Relaxed point defects in Dy2O3 (Ia-3)

Each is one defect in a periodic cell, named by the atoms that it adds and removes. Nearby atoms may have rearranged, and its site needn't be the most stable one. Unless it was free, the lattice is the bulk crystal's, which may come from another functional.

Ta in place of one Dy atom (Dy31O48Ta, charge -2), loosely relaxed in HSE06:
80
Lattice="0 0 -10.5978 0 10.5978 0 10.5978 0 0" pbc="T T T"
Dy 7.949 7.636 -10.576
Dy 2.697 8.323 -10.576
Dy 5.347 10.541 -10.58
Dy 0.135 0.159 -10.491
Dy 2.49 2.941 -10.422
O 3.845 1.306 -9.673
O 6.751 3.924 -9.558
O 1.494 6.739 -9.545
O 9.149 9.269 -9.529
O 4.334 9.063 -9.28
O 9.448 1.541 -9.227
O 0.89 3.987 -9.212
O 3.895 4.334 -9.162
O 6.356 6.783 -9.231
O 6.648 1.066 -9.102
O 9.216 6.402 -9.093
O 1.484 9.632 -9.05
Dy 5.209 2.661 -8.314
Dy 0.032 7.997 -8.295
Ta 2.626 0.595 -8.239
Dy 8.29 0.026 -7.954
Dy 7.589 5.299 -7.966
Dy 2.266 5.273 -7.927
Dy 0.162 2.568 -7.718
Dy 5.24 7.977 -7.581
O 4.18 1.313 -6.814
O 9.182 4.277 -6.796
O 3.896 6.277 -6.779
O 6.696 9.54 -6.81
O 1.413 0.813 -6.741
O 6.285 3.766 -6.691
O 1.021 6.785 -6.672
O 9.543 9.104 -6.666
O 9.157 1.367 -6.355
O 1.426 3.924 -6.264
O 6.785 6.651 -6.338
O 3.98 9.011 -6.079
Dy 2.662 2.287 -5.382
Dy 5.268 10.551 -5.352
Dy 7.965 2.987 -5.343
Dy 5.288 5.286 -5.303
Dy 10.554 5.291 -5.319
Dy 2.648 7.557 -5.269
Dy 7.936 8.285 -5.307
Dy 10.573 10.564 -5.263
O 6.813 1.371 -4.267
O 3.805 3.885 -4.29
O 9.09 6.689 -4.234
O 1.474 9.196 -4.218
O 1.044 1.502 -3.985
O 3.925 1.051 -3.861
O 9.516 3.815 -3.936
O 4.256 6.727 -3.891
O 6.378 9.097 -3.919
O 6.67 4.246 -3.819
O 1.344 6.315 -3.764
O 9.225 9.537 -3.796
Dy 5.293 2.632 -3.009
Dy 0.008 7.959 -2.96
Dy 2.315 0.011 -2.671
Dy 7.619 0.015 -2.655
Dy 8.272 5.313 -2.658
Dy 2.994 5.248 -2.623
Dy 10.596 2.669 -2.333
Dy 5.304 7.944 -2.324
O 9.236 1.1 -1.501
O 1.346 4.265 -1.454
O 6.671 6.365 -1.501
O 3.952 9.558 -1.522
O 6.353 1.474 -1.395
O 4.267 3.798 -1.398
O 9.509 6.835 -1.376
O 1.078 9.139 -1.335
O 1.501 1.422 -1.181
O 9.089 3.967 -1.059
O 3.798 6.682 -1.062
O 6.82 9.221 -1.067
Dy 7.928 2.324 -0.015
Dy 5.274 5.294 -0.019
Dy 10.586 5.372 -0.023
